Relaxed structures: P63mc MoN(11-20) on Fm-3m Au(111)

1 cell of MoN(11-20) on 8 of Au(111), with [0001] along [10-1]; the film is strained by +3.1% and +1.4% in the plane and −2.0% along its normal. The learned potential PET-MAD placed the film on the substrate, for up to three pairs of terminations. DFT then relaxed up to 6 Å on each side of the interface, with the rest of the substrate held and the rest of the film rigid, and the same atoms of each slab alone.

The interface (40 Au, 40 Mo and 40 N atoms), relaxed in r2SCAN+rVV10:
120
Lattice="5.8147 0 0 0 10.0714 0 0 0 38.4" pbc="T T F"
Au 0.002 1.676 7.023
Au 2.909 1.676 7.023
Au 1.455 4.194 7.023
Au 4.362 4.194 7.023
Au 0.002 6.712 7.023
Au 2.909 6.712 7.023
Au 1.455 9.229 7.023
Au 4.362 9.229 7.023
Au 1.454 2.514 9.451
Au 4.361 2.514 9.451
Au 0 5.032 9.451
Au 2.908 5.032 9.451
Au 1.454 7.55 9.451
Au 4.361 7.55 9.451
Au 0 10.067 9.451
Au 2.908 10.067 9.451
Au 1.454 0.839 11.822
Au 4.361 0.839 11.822
Au 0 3.357 11.822
Au 2.907 3.357 11.822
Au 1.454 5.875 11.822
Au 4.361 5.875 11.822
Au 0 8.393 11.822
Au 2.907 8.393 11.822
Au 0.017 1.663 14.189
Au 2.93 1.668 14.186
Au 1.476 4.168 14.19
Au 4.383 4.194 14.153
Au 0.016 6.701 14.188
Au 2.931 6.705 14.184
Au 1.477 9.205 14.194
Au 4.384 9.231 14.157
Au 1.481 2.318 16.586
Au 4.393 2.57 16.558
Au 0.047 4.948 16.571
Au 2.972 4.986 16.565
Au 1.486 7.348 16.584
Au 4.388 7.602 16.562
Au 0.047 9.977 16.578
Au 2.972 10.028 16.57
Mo 2.947 2.309 18.988
Mo 0.042 2.767 18.973
Mo 2.945 7.334 18.983
Mo 0.042 7.793 18.981
N 1.484 9.137 19.046
N 4.387 0.968 19.051
N 1.477 4.108 19.051
N 4.381 5.997 19.056
Mo 2.849 0.08 20.207
N 1.266 1.667 20.204
N 4.187 3.402 20.216
Mo 5.747 4.988 20.213
Mo 2.84 5.114 20.215
N 1.277 6.702 20.216
N 4.177 8.437 20.206
Mo 5.756 10.022 20.205
Mo 2.837 2.402 21.633
Mo 5.744 7.699 21.629
N 4.351 0.864 21.675
Mo 5.74 2.654 21.667
N 1.449 4.193 21.685
N 4.358 5.907 21.685
Mo 2.834 7.447 21.672
N 1.442 9.236 21.674
Mo 2.81 0.137 23.063
N 1.288 1.683 23.059
N 4.159 3.381 23.055
Mo 5.731 4.916 23.068
Mo 2.824 5.184 23.066
N 1.251 6.718 23.055
N 4.196 8.415 23.061
Mo 5.717 9.961 23.064
Mo 5.717 2.667 24.416
Mo 2.809 7.431 24.421
N 4.363 0.882 24.455
Mo 2.809 2.395 24.503
N 1.455 4.179 24.468
N 4.362 5.917 24.466
Mo 5.718 7.703 24.503
N 1.455 9.215 24.455
Mo 2.852 0.151 25.867
N 1.258 1.66 25.865
N 4.202 3.385 25.867
Mo 5.724 4.914 25.863
Mo 2.816 5.184 25.869
N 1.299 6.712 25.866
N 4.162 8.438 25.866
Mo 5.761 9.948 25.865
N 4.36 0.872 27.281
Mo 2.799 2.404 27.26
Mo 5.707 2.652 27.343
N 1.444 4.187 27.287
N 4.351 5.907 27.286
Mo 2.8 7.446 27.345
Mo 5.708 7.694 27.259
N 1.454 9.223 27.281
Mo 2.838 0.142 28.653
N 1.288 1.666 28.672
N 4.16 3.385 28.687
Mo 5.729 4.926 28.66
Mo 2.821 5.169 28.662
N 1.255 6.707 28.685
N 4.197 8.427 28.676
Mo 5.746 9.954 28.651
N 4.347 0.898 30.093
Mo 5.73 2.579 30.097
N 1.432 4.163 30.111
N 4.338 5.93 30.11
Mo 2.822 7.52 30.101
N 1.439 9.196 30.091
Mo 2.841 2.497 30.267
Mo 5.745 7.601 30.258
Mo 2.766 0.128 31.25
Mo 5.675 9.966 31.249
Mo 5.644 4.911 31.262
Mo 2.735 5.187 31.264
N 1.317 1.529 31.433
N 4.208 3.512 31.429
N 1.299 6.579 31.427
N 4.225 8.565 31.434

The strained slab of P63mc MoN(11-20) alone (40 Mo and 40 N atoms), relaxed in r2SCAN+rVV10:
80
Lattice="5.8147 0 0 0 10.0714 0 0 0 25.6" pbc="T T F"
N 4.38 0.994 6.576
N 1.48 4.042 6.569
N 4.388 6.03 6.569
N 1.473 9.078 6.577
Mo 2.937 2.325 6.714
Mo 0.034 2.735 6.702
Mo 2.94 7.337 6.704
Mo 0.03 7.746 6.715
Mo 2.845 0.029 7.788
N 1.27 1.631 7.835
Mo 5.766 5.001 7.804
Mo 2.859 5.07 7.808
N 4.177 8.441 7.836
Mo 5.753 10.042 7.786
N 4.201 3.403 7.853
N 1.294 6.668 7.854
N 4.374 0.842 9.277
Mo 2.853 2.383 9.267
Mo 5.752 2.644 9.293
N 1.474 4.184 9.286
N 4.384 5.888 9.286
Mo 2.845 7.428 9.294
Mo 5.76 7.689 9.268
N 1.466 9.229 9.277
Mo 2.832 0.124 10.674
N 1.312 1.677 10.684
N 4.184 3.354 10.675
Mo 5.755 4.902 10.675
Mo 2.848 5.169 10.672
N 1.277 6.717 10.675
N 4.22 8.394 10.686
Mo 5.739 9.946 10.675
Mo 5.738 2.653 12.047
N 4.385 0.868 12.086
Mo 2.83 2.382 12.134
N 1.477 4.165 12.099
N 4.383 5.903 12.097
Mo 2.83 7.417 12.052
Mo 5.739 7.689 12.133
N 1.476 9.201 12.085
Mo 2.873 0.137 13.498
N 1.279 1.646 13.495
N 4.223 3.371 13.498
Mo 5.745 4.9 13.494
Mo 2.837 5.171 13.5
N 1.32 6.698 13.497
N 4.183 8.424 13.497
Mo 5.782 9.934 13.496
N 4.381 0.858 14.912
Mo 2.82 2.39 14.891
N 1.465 4.173 14.917
N 4.372 5.894 14.917
Mo 5.729 7.681 14.889
N 1.475 9.209 14.912
Mo 5.728 2.639 14.974
Mo 2.821 7.432 14.976
Mo 2.859 0.128 16.284
N 1.309 1.652 16.303
N 4.181 3.372 16.318
Mo 5.75 4.912 16.291
Mo 2.843 5.155 16.293
N 1.276 6.693 16.315
N 4.218 8.413 16.306
Mo 5.767 9.941 16.282
N 4.368 0.884 17.724
Mo 5.751 2.565 17.728
N 1.453 4.149 17.742
N 4.36 5.917 17.741
Mo 2.844 7.506 17.732
N 1.46 9.183 17.722
Mo 2.862 2.483 17.897
Mo 5.766 7.587 17.889
Mo 2.787 0.114 18.88
Mo 5.665 4.897 18.893
Mo 2.756 5.174 18.895
Mo 5.696 9.952 18.879
N 1.338 1.516 19.063
N 4.229 3.498 19.06
N 1.32 6.566 19.058
N 4.246 8.551 19.064

The interface (40 Au, 40 Mo and 40 N atoms), relaxed in r2SCAN+rVV10:
120
Lattice="5.8147 0 0 0 10.0714 0 0 0 38.4" pbc="T T F"
Au 0.002 1.676 7.033
Au 2.909 1.676 7.033
Au 1.455 4.194 7.033
Au 4.362 4.194 7.033
Au 0.002 6.712 7.033
Au 2.909 6.712 7.033
Au 1.455 9.229 7.033
Au 4.362 9.229 7.033
Au 1.454 2.514 9.461
Au 4.361 2.514 9.461
Au 0 5.032 9.461
Au 2.908 5.032 9.461
Au 1.454 7.55 9.461
Au 4.361 7.55 9.461
Au 0 10.067 9.461
Au 2.908 10.067 9.461
Au 1.454 0.839 11.832
Au 4.361 0.839 11.832
Au 0 3.357 11.832
Au 2.907 3.357 11.832
Au 1.454 5.875 11.832
Au 4.361 5.875 11.832
Au 0 8.393 11.832
Au 2.907 8.393 11.832
Au 4.373 4.214 14.142
Au 4.374 9.249 14.145
Au 0.016 1.7 14.24
Au 2.894 1.72 14.207
Au 1.448 4.218 14.179
Au 0.017 6.737 14.24
Au 2.895 6.753 14.205
Au 1.448 9.253 14.177
Au 2.946 0.038 16.49
Au 2.943 5.072 16.494
Au 5.796 0.023 16.584
Au 4.348 2.594 16.557
Au 5.794 5.053 16.581
Au 4.347 7.624 16.56
Au 1.456 2.504 16.709
Au 1.462 7.543 16.7
Mo 2.913 8.684 18.946
N 4.348 1.927 19.01
Mo 0.008 3.273 18.989
Mo 2.892 3.655 18.956
N 1.438 5.027 19.025
N 4.363 6.972 19.009
Mo 0.029 8.318 18.979
N 1.443 10.06 19.029
Mo 2.98 0.874 20.147
Mo 0.08 6.055 20.144
Mo 0.07 1.012 20.213
N 1.63 2.612 20.196
N 4.527 4.358 20.186
Mo 2.978 5.926 20.224
N 1.636 7.649 20.199
N 4.534 9.394 20.188
N 4.348 1.823 21.648
Mo 0.069 3.372 21.638
Mo 2.98 3.594 21.628
N 1.451 5.144 21.649
Mo 0.073 8.399 21.633
Mo 2.986 8.64 21.623
N 1.5 0.11 21.654
N 4.398 6.862 21.652
Mo 0.102 1.093 22.987
N 1.644 2.637 23.032
N 4.549 4.333 23.028
Mo 3.009 5.876 22.987
N 1.651 7.671 23.034
N 4.558 9.371 23.032
Mo 3.008 0.838 23.069
Mo 0.102 6.13 23.063
N 1.44 0.094 24.434
N 4.384 1.82 24.436
Mo 0.091 3.349 24.433
Mo 2.998 3.619 24.438
N 1.481 5.146 24.435
N 4.344 6.872 24.436
Mo 0.128 8.383 24.435
Mo 3.034 8.657 24.436
Mo 2.991 0.83 25.801
N 1.637 2.614 25.834
N 4.546 4.352 25.835
Mo 0.084 6.137 25.795
N 1.638 7.649 25.847
N 4.544 9.387 25.846
Mo 0.085 1.102 25.882
Mo 2.991 5.866 25.883
N 1.481 0.102 27.258
N 4.355 1.828 27.257
Mo 0.118 3.359 27.274
Mo 3.024 3.607 27.275
N 1.45 5.137 27.256
N 4.387 6.862 27.258
Mo 0.122 8.395 27.281
Mo 3.028 8.641 27.285
Mo 2.994 0.835 28.641
Mo 0.085 1.093 28.613
N 1.645 2.618 28.649
Mo 2.993 5.872 28.617
Mo 0.087 6.132 28.638
N 4.551 4.342 28.651
N 1.641 7.654 28.653
N 4.548 9.378 28.653
N 1.484 0.078 30.074
N 4.395 1.849 30.073
Mo 0.102 3.435 30.139
Mo 3.01 3.53 30.139
N 1.49 5.113 30.072
N 4.388 6.884 30.075
Mo 0.107 8.471 30.136
Mo 3.015 8.566 30.131
Mo 3.088 0.831 31.226
Mo 0.181 1.101 31.233
Mo 3.085 5.864 31.233
Mo 0.181 6.132 31.224
N 1.612 2.493 31.395
N 4.523 4.474 31.396
N 1.617 7.522 31.395
N 4.527 9.514 31.397

The strained slab of P63mc MoN(11-20) alone (40 Mo and 40 N atoms), relaxed in r2SCAN+rVV10:
80
Lattice="5.8147 0 0 0 10.0714 0 0 0 25.6" pbc="T T F"
N 1.492 0.004 6.582
N 4.362 1.995 6.575
N 1.455 5.037 6.575
N 4.4 7.028 6.583
Mo 5.808 3.306 6.726
Mo 2.901 3.725 6.726
Mo 0.021 8.352 6.707
Mo 2.928 8.752 6.707
Mo 3.011 0.962 7.744
Mo 0.103 6.07 7.742
N 1.667 2.628 7.846
N 4.576 4.404 7.846
Mo 0.096 1.021 7.872
Mo 3.003 6.011 7.872
N 1.671 7.662 7.854
N 4.579 9.442 7.855
N 1.508 0.151 9.289
N 4.354 1.848 9.283
Mo 0.096 3.401 9.289
Mo 3.003 3.632 9.288
N 1.447 5.185 9.282
N 4.417 6.881 9.289
Mo 0.103 8.413 9.281
Mo 3.011 8.69 9.281
Mo 0.11 1.128 10.626
Mo 3.019 5.904 10.626
Mo 3.019 0.864 10.729
N 1.651 2.68 10.684
N 4.557 4.353 10.685
Mo 0.112 6.167 10.728
N 1.66 7.716 10.688
N 4.568 9.387 10.688
N 1.454 0.127 12.102
N 4.398 1.853 12.104
Mo 0.105 3.381 12.1
Mo 3.012 3.652 12.106
N 1.495 5.179 12.103
N 4.358 6.905 12.103
Mo 0.142 8.416 12.102
Mo 3.048 8.69 12.104
Mo 3.005 0.863 13.468
Mo 0.099 1.135 13.55
N 1.651 2.647 13.502
N 4.559 4.385 13.502
Mo 0.098 6.17 13.463
N 1.651 7.682 13.515
N 4.558 9.42 13.513
Mo 3.005 5.899 13.55
N 1.495 0.135 14.925
N 4.369 1.861 14.925
Mo 0.132 3.392 14.941
Mo 3.038 3.64 14.942
N 1.463 5.17 14.924
N 4.401 6.895 14.925
Mo 0.135 8.428 14.948
Mo 3.042 8.674 14.953
Mo 3.008 0.867 16.308
Mo 0.099 1.126 16.281
N 1.659 2.651 16.316
N 4.565 4.375 16.318
Mo 3.007 5.905 16.285
Mo 0.101 6.165 16.305
N 1.654 7.687 16.32
N 4.562 9.411 16.321
N 1.498 0.111 17.742
N 4.409 1.882 17.74
N 1.504 5.146 17.739
N 4.402 6.917 17.742
Mo 0.116 3.468 17.807
Mo 3.024 3.563 17.807
Mo 0.121 8.504 17.804
Mo 3.029 8.599 17.798
Mo 3.101 0.863 18.894
Mo 0.195 1.134 18.9
Mo 3.099 5.897 18.901
Mo 0.195 6.165 18.891
N 1.626 2.526 19.063
N 4.537 4.507 19.064
N 1.63 7.555 19.062
N 4.541 9.547 19.064

The interface (40 Au, 40 Mo and 40 N atoms), relaxed in r2SCAN+rVV10:
120
Lattice="5.8147 0 0 0 10.0714 0 0 0 38.4" pbc="T T F"
Au 0.002 1.676 6.553
Au 2.909 1.676 6.553
Au 1.455 4.194 6.553
Au 4.362 4.194 6.553
Au 0.002 6.712 6.553
Au 2.909 6.712 6.553
Au 1.455 9.229 6.553
Au 4.362 9.229 6.553
Au 1.454 2.514 8.981
Au 4.361 2.514 8.981
Au 0 5.032 8.981
Au 2.908 5.032 8.981
Au 1.454 7.55 8.981
Au 4.361 7.55 8.981
Au 0 10.067 8.981
Au 2.908 10.067 8.981
Au 1.454 0.839 11.352
Au 4.361 0.839 11.352
Au 0 3.357 11.352
Au 2.907 3.357 11.352
Au 1.454 5.875 11.352
Au 4.361 5.875 11.352
Au 0 8.393 11.352
Au 2.907 8.393 11.352
Au 2.689 1.826 13.623
Au 1.614 9.174 13.631
Au 5.608 1.714 13.74
Au 4.459 9.163 13.698
Au 1.269 4.234 13.803
Au 4.222 4.201 13.778
Au 2.893 6.659 13.758
Au 0.002 6.733 13.931
Au 3.354 0.54 15.829
Au 0.383 9.954 15.841
Au 0.68 2.819 16.17
Au 3.497 7.743 16.182
Au 4.958 5.238 16.273
Au 2.076 5.304 16.308
Au 3.456 3.056 17.044
Au 0.518 7.46 17.046
Mo 1.94 0.045 18.127
Mo 4.848 0.447 18.142
N 3.438 8.74 18.145
N 0.525 1.806 18.15
N 3.25 1.121 19.386
Mo 4.83 2.624 19.42
Mo 1.928 7.932 19.401
N 0.35 9.427 19.384
Mo 1.809 2.866 19.472
N 0.35 4.315 19.501
N 3.283 6.228 19.49
Mo 4.726 7.669 19.461
Mo 4.791 5.394 20.637
Mo 1.912 0.165 20.745
N 3.44 3.644 20.7
Mo 1.873 5.158 20.732
N 0.541 6.906 20.694
Mo 4.819 0.292 20.784
N 0.528 1.873 20.804
N 3.435 8.669 20.801
Mo 1.903 2.873 22.123
Mo 4.808 7.655 22.117
N 3.232 1.1 22.175
Mo 4.788 2.638 22.16
N 0.341 4.413 22.166
N 3.315 6.122 22.165
Mo 1.877 7.904 22.16
N 0.363 9.441 22.174
Mo 1.902 5.153 23.499
Mo 1.894 0.098 23.606
Mo 4.805 0.372 23.566
N 0.538 1.884 23.57
N 3.447 3.622 23.571
Mo 4.8 5.406 23.607
N 0.54 6.919 23.559
N 3.446 8.658 23.558
N 3.29 1.089 24.97
Mo 4.807 2.617 24.973
Mo 1.901 2.887 24.967
N 0.379 4.416 24.971
N 3.249 6.141 24.968
Mo 4.843 7.65 24.97
Mo 1.937 7.924 24.969
N 0.338 9.435 24.97
Mo 1.893 0.099 26.33
Mo 4.8 5.406 26.335
Mo 4.8 0.37 26.417
N 0.54 1.884 26.369
N 3.446 3.622 26.368
Mo 1.894 5.134 26.417
N 0.538 6.92 26.38
N 3.447 8.658 26.382
N 3.264 1.099 27.788
Mo 4.816 2.66 27.759
Mo 1.934 2.894 27.788
N 0.358 4.414 27.763
N 3.312 6.122 27.771
Mo 4.853 7.64 27.801
Mo 1.92 7.879 27.768
N 0.387 9.445 27.79
N 0.522 1.872 29.13
N 3.425 8.681 29.132
Mo 1.88 0.164 29.18
Mo 4.784 0.307 29.154
Mo 1.876 5.148 29.204
N 3.411 3.638 29.282
Mo 4.781 5.413 29.334
N 0.513 6.916 29.282
Mo 4.918 2.638 30.446
Mo 1.768 2.759 30.463
N 0.355 4.314 30.459
N 3.295 6.237 30.474
Mo 4.693 7.803 30.464
Mo 2.025 7.904 30.464
N 3.303 1.218 30.677
N 0.404 9.342 30.678
Mo 1.987 0.101 31.738
Mo 4.892 0.383 31.741
N 0.507 1.775 31.844
N 3.424 8.787 31.852

The strained slab of P63mc MoN(11-20) alone (40 Mo and 40 N atoms), relaxed in r2SCAN+rVV10:
80
Lattice="5.8147 0 0 0 10.0714 0 0 0 26.88" pbc="T T F"
N 0.45 1.687 6.648
N 3.375 8.892 6.638
Mo 1.89 0.248 6.837
Mo 4.802 0.257 6.832
N 3.309 1.903 6.822
N 0.412 8.678 6.806
Mo 4.821 2.67 7.92
Mo 1.813 2.762 7.904
N 0.364 4.29 7.942
N 3.327 6.265 7.911
Mo 4.737 7.807 7.891
Mo 1.934 7.902 7.892
Mo 4.761 5.43 9.092
N 3.4 3.647 9.162
N 0.513 6.924 9.151
Mo 1.871 0.238 9.276
Mo 4.773 0.243 9.294
N 0.477 1.886 9.28
Mo 1.846 5.155 9.256
N 3.384 8.665 9.27
N 3.27 1.121 10.612
Mo 4.774 2.672 10.637
Mo 1.896 2.869 10.601
N 0.34 4.422 10.634
N 3.328 6.105 10.616
Mo 4.81 7.661 10.592
Mo 1.861 7.861 10.625
N 0.392 9.425 10.601
Mo 4.802 0.379 12.028
N 0.533 1.881 12.037
N 3.441 3.619 12.039
Mo 1.899 5.173 11.968
N 0.534 6.916 12.026
N 3.441 8.654 12.026
Mo 1.889 0.095 12.074
Mo 4.795 5.402 12.074
N 3.285 1.086 13.437
Mo 4.801 2.614 13.44
Mo 1.895 2.884 13.434
N 0.373 4.413 13.438
N 3.243 6.138 13.436
Mo 4.838 7.647 13.438
Mo 1.932 7.921 13.437
N 0.333 9.432 13.437
Mo 1.888 0.095 14.797
N 0.534 1.881 14.836
N 3.441 3.619 14.836
Mo 4.795 5.402 14.803
N 0.533 6.917 14.848
N 3.441 8.655 14.849
Mo 4.795 0.367 14.884
Mo 1.889 5.131 14.884
Mo 4.811 2.657 16.226
N 0.353 4.41 16.231
N 3.306 6.118 16.238
Mo 1.914 7.876 16.236
N 3.259 1.095 16.255
Mo 1.929 2.891 16.255
Mo 4.848 7.636 16.268
N 0.382 9.442 16.258
Mo 1.875 0.161 17.648
Mo 4.778 0.304 17.621
N 0.516 1.869 17.598
N 3.42 8.678 17.6
N 3.406 3.635 17.749
Mo 1.871 5.145 17.671
N 0.507 6.913 17.75
Mo 4.776 5.41 17.801
Mo 4.912 2.635 18.914
Mo 1.763 2.756 18.93
N 0.35 4.311 18.927
N 3.289 6.234 18.941
Mo 4.688 7.8 18.932
Mo 2.02 7.901 18.931
N 3.298 1.215 19.144
N 0.399 9.338 19.145
Mo 1.982 0.097 20.206
Mo 4.887 0.38 20.209
N 0.502 1.772 20.312
N 3.419 8.784 20.32
